Relaxed crystal structures

CaSiN2 (Cmce), relaxed in r2SCANh:
{"group": "Cmce", "cell": {"a": 5.393, "b": 10.896, "c": 6.8}, "sites": [["Ca", "8f", 0, 0.1762, 0.071], ["Si", "8f", 0, 0.0612, 0.6424], ["N", "8e", 0.25, 0.3705, 0.25], ["N", "8f", 0, 0.0982, 0.3912]]}
